Relaxed structures from a DFT study of these cases:
- an O vacancy near the interface of amorphous Al2O3 on amorphous InGaZn4O7
- an O vacancy with added S near the interface of amorphous Al2O3 on amorphous InGaZn4O7

They can include metastable forms and reference structures, such as a clean host or a free molecule. Learned potentials proposed many of the starting structures, and made any amorphous part.

A periodic cell (Al52Ga11In11O154SZn44, charge +4), relaxed in HSE06:
273
Lattice="11 0 0 0 11 0 0 0 25.5228" pbc="T T T"
Zn 3.602 4.419 0.005
Zn 0.602 1.397 0.137
O 5.563 3.94 0.133
O 8.598 7.769 0.156
Al 10.732 4.617 0.326
Zn 2.259 7.02 0.389
Zn 10.547 7.91 0.415
Zn 5.132 8.678 0.37
Ga 6.681 0.511 0.488
In 7.613 5.841 0.645
O 7.034 9.742 0.563
O 3.239 8.884 0.759
Zn 8.655 2.329 1.368
O 3.024 5.619 1.398
O 6.054 7.218 1.391
O 3.972 1.897 1.629
O 10.464 1.577 1.769
O 7.8 4.003 2.022
O 6.907 1.377 2.089
O 10.885 4.495 2.11
O 0.913 7.605 2.078
In 7.768 8.457 2.098
In 5.762 3.204 2.203
Zn 4.502 6.531 2.322
Zn 1.395 5.695 2.546
O 8.712 6.608 2.548
Zn 2.401 8.908 2.589
Zn 10.678 10.906 2.699
O 9.553 9.354 2.949
O 1.688 10.714 2.949
Ga 3.089 0.981 2.975
Zn 0.349 2.799 3.127
O 4.93 4.881 3.244
Zn 10.501 7.671 3.469
In 8.958 4.823 3.605
O 3.824 7.904 3.584
O 6.981 9.577 3.637
O 4.409 0.008 3.792
Zn 6.338 0.623 3.809
O 2.196 2.437 3.767
O 5.521 2.52 4.32
O 1.971 5.45 4.427
Zn 5.287 8.956 4.394
In 3.486 3.866 4.505
Ga 8.668 9.993 4.596
O 10.29 0.168 4.739
O 10.214 3.398 4.664
Zn 5.796 5.733 4.772
O 0.991 8.426 4.805
Zn 1.107 10.396 4.938
O 9.968 6.346 5.016
Zn 2.649 7.28 5.029
O 7.597 5 5.258
O 7.671 0.398 5.36
O 6.386 7.37 5.535
Zn 4.275 0.51 5.662
In 0.382 4.844 5.703
Zn 9.399 1.534 5.879
Ga 8.162 6.857 5.879
O 8.942 8.65 5.854
O 4.641 4.647 5.994
O 2.394 0.223 6.139
In 6.432 3.217 6.105
O 5.01 9.714 6.178
In 10.821 8.009 6.495
O 1.697 3.56 6.707
O 3.272 7.649 6.822
Zn 1.45 1.647 6.917
Zn 6.606 10.718 6.868
O 5.384 1.426 7.015
O 8.186 2.465 7.113
Zn 5.332 8.055 7.158
Zn 2.869 9.574 7.258
O 0.484 6.189 7.403
O 10.676 1.39 7.598
O 8.605 6.793 7.749
O 0.882 9.269 7.685
Zn 4.6 5.105 7.855
O 6.142 3.959 8.146
Zn 2.202 6.883 8.202
O 6.777 9.585 8.437
Zn 4.169 1.205 8.528
Zn 9.676 2.793 8.511
Ga 1.864 3.8 8.535
O 5.593 6.694 8.518
Zn 6.927 2.246 8.644
Zn 7.234 5.517 8.61
Zn 0.048 10.74 8.555
O 3.855 10.289 8.812
Zn 10.168 5.707 8.862
O 2.506 2.119 8.963
O 3.019 5.149 8.983
In 8.278 8.372 9.151
O 8.713 4.425 9.273
O 0.314 4.034 9.468
O 9.486 10.024 9.656
O 5.685 1.366 9.879
O 2.283 7.654 9.957
Zn 5.654 10.214 9.991
O 8.551 1.961 10.109
O 1.165 10.902 10.248
O 10.242 7.021 10.328
Zn 5.505 7.277 10.336
In 2.857 9.591 10.495
O 7.461 7.119 10.618
Ga 8.467 0.229 10.697
Ga 8.333 3.664 10.929
Zn 3.376 5.284 10.894
In 2.079 1.662 11.014
Ga 0.902 7.227 11.035
O 4.71 8.82 11.155
Ga 5.394 2.413 11.326
O 3.712 3.29 11.348
Zn 10.817 9.973 11.257
O 6.578 3.824 11.419
Zn 0.221 4.335 11.444
O 7.086 10.304 11.353
O 3.543 0.293 11.608
O 9.388 4.806 11.943
O 4.766 6.154 11.907
Zn 8.914 6.791 11.859
O 0.44 2.49 12.049
O 1.61 5.729 11.997
O 9.541 0.039 12.222
O 0.752 8.632 12.159
Zn 6.337 5.378 12.552
Zn 4.734 7.956 12.919
Ga 10.041 1.615 12.973
Zn 7.596 9.486 12.985
O 5.535 1.604 13.096
O 8.405 2.5 13.127
Zn 3.657 3.553 13.245
Al 3.987 0.624 13.259
O 8.856 8.027 13.527
O 2.79 1.83 13.595
Al 2.034 6.237 13.734
O 3.04 7.686 13.815
Zn 8.973 4.415 13.862
Zn 10.788 8.443 13.859
O 7.545 5.695 13.954
Ga 7.149 1.643 14.161
Zn 1.193 2.628 14.222
O 6.25 8.409 14.155
O 4.162 10.201 14.289
O 2.642 4.688 14.358
O 10.848 1.223 14.514
O 10.653 3.932 14.499
O 0.573 6.783 14.537
O 7.13 10.797 14.556
O 1.103 9.707 14.725
Al 2.762 9.113 14.843
Al 7.643 7.275 14.865
S 5.299 3.557 14.966
Al 5.685 9.837 15.268
Al 0.178 10.932 15.589
O 4.256 2.641 15.759
O 7.849 1.737 15.92
O 5.042 4.802 15.891
O 9.577 10.156 15.985
Al 10.853 3.855 16.198
Al 2.874 4.368 16.156
O 6.519 6.839 16.212
Al 7.979 10.937 16.221
O 1.532 3.187 16.268
Al 0.722 6.713 16.27
O 2.4 6.12 16.388
O 9.023 7.362 16.384
O 3.258 8.894 16.476
O 5.347 0.172 16.629
O 6.827 9.293 16.672
O 7.841 4.445 16.927
O 10.689 5.457 16.899
O 0.848 0.494 17.037
Al 6.334 5.342 17.084
O 0.528 8.258 17.137
Al 9.82 8.793 17.094
Al 4.826 1.73 17.223
O 9.978 2.895 17.295
Al 8.136 2.666 17.462
Al 1.562 1.93 17.594
Al 9.022 5.736 17.559
Al 6.582 7.777 17.722
Al 3.421 6.221 17.836
Al 2.136 8.89 17.797
O 7.73 0.184 17.973
O 3.262 1.546 17.977
O 6.114 2.712 18.009
O 3.25 4.462 17.971
Al 6.117 10.418 18.103
O 5.174 6.249 18.252
O 7.657 6.557 18.507
O 2.624 7.433 18.708
O 9.516 9.498 18.687
O 5.744 8.849 18.914
O 1.144 2.941 18.976
O 2.311 10.166 18.951
O 8.777 2.092 19.142
O 9.38 4.794 19.118
Al 10.253 3.195 19.152
Al 8.994 0.289 19.316
O 5.194 0.358 19.373
Al 3.393 0.495 19.404
Al 2.588 4.077 19.647
Al 5.836 3.081 19.725
O 6.571 4.678 20.032
O 1.238 5.386 19.988
O 4.04 2.993 20.149
Al 5.331 5.912 20.088
Al 10.034 8.639 20.11
Al 8.243 5.67 20.156
O 0.755 8.494 20.192
O 10.707 0.353 20.275
Al 2 7.101 20.357
O 9.231 7.168 20.401
O 3.696 5.547 20.535
Al 1.228 10.234 20.496
Al 5.01 8.675 20.569
O 7.837 10.824 20.605
O 2.465 0.529 20.886
Al 6.235 0.404 21.023
O 10.569 3.143 20.963
O 3.32 8.381 21.008
O 5.922 7.222 21.089
O 6.074 2.142 21.187
Al 0.602 4.51 21.386
O 5.334 10.01 21.622
Al 10.794 1.537 21.69
O 9.614 9.264 21.702
Al 4.417 2.624 21.896
O 2.224 3.854 21.906
O 8.476 5.606 21.99
O 1.89 6.649 22.107
Al 9.075 7.362 22.177
Al 8.495 10.535 22.277
O 0.986 10.161 22.411
O 9.288 1.192 22.54
Al 3.342 5.359 22.455
Al 2.384 0.391 22.672
O 4.065 1.148 22.782
O 4.782 4.125 22.782
Al 3.039 8.09 22.768
O 6.875 0.365 22.943
O 1.117 1.723 22.928
O 10.85 4.875 22.954
O 7.675 8.005 22.971
O 4.288 6.843 23.077
Al 6.037 7.266 23.072
O 10.495 7.526 23.247
Al 9.016 4.638 23.331
O 7.608 3.447 23.373
Al 10.667 9.345 23.4
Al 5.094 10.553 23.392
Al 7.929 1.729 23.526
O 3.314 9.852 23.473
Al 0.878 6.386 23.65
Al 1.687 3.343 23.723
O 9.01 9.99 23.933
Al 6.099 4.276 23.985
O 2.338 5.115 24.02
O 5.792 8.887 24.07
O 6.608 5.93 24.171
O 1.998 7.875 24.206
Al 7.748 8.911 24.556
O 3.091 2.781 24.664
Al 2.162 9.591 24.985
O 5.089 0.411 25.07
O 0.47 3.227 25.082
O 9.126 4.774 25.108
O 0.351 9.534 25.102
O 8.014 1.513 25.24
O 2.21 0.375 25.341
O 0.402 6.176 25.407
Al 3.667 1.389 25.483
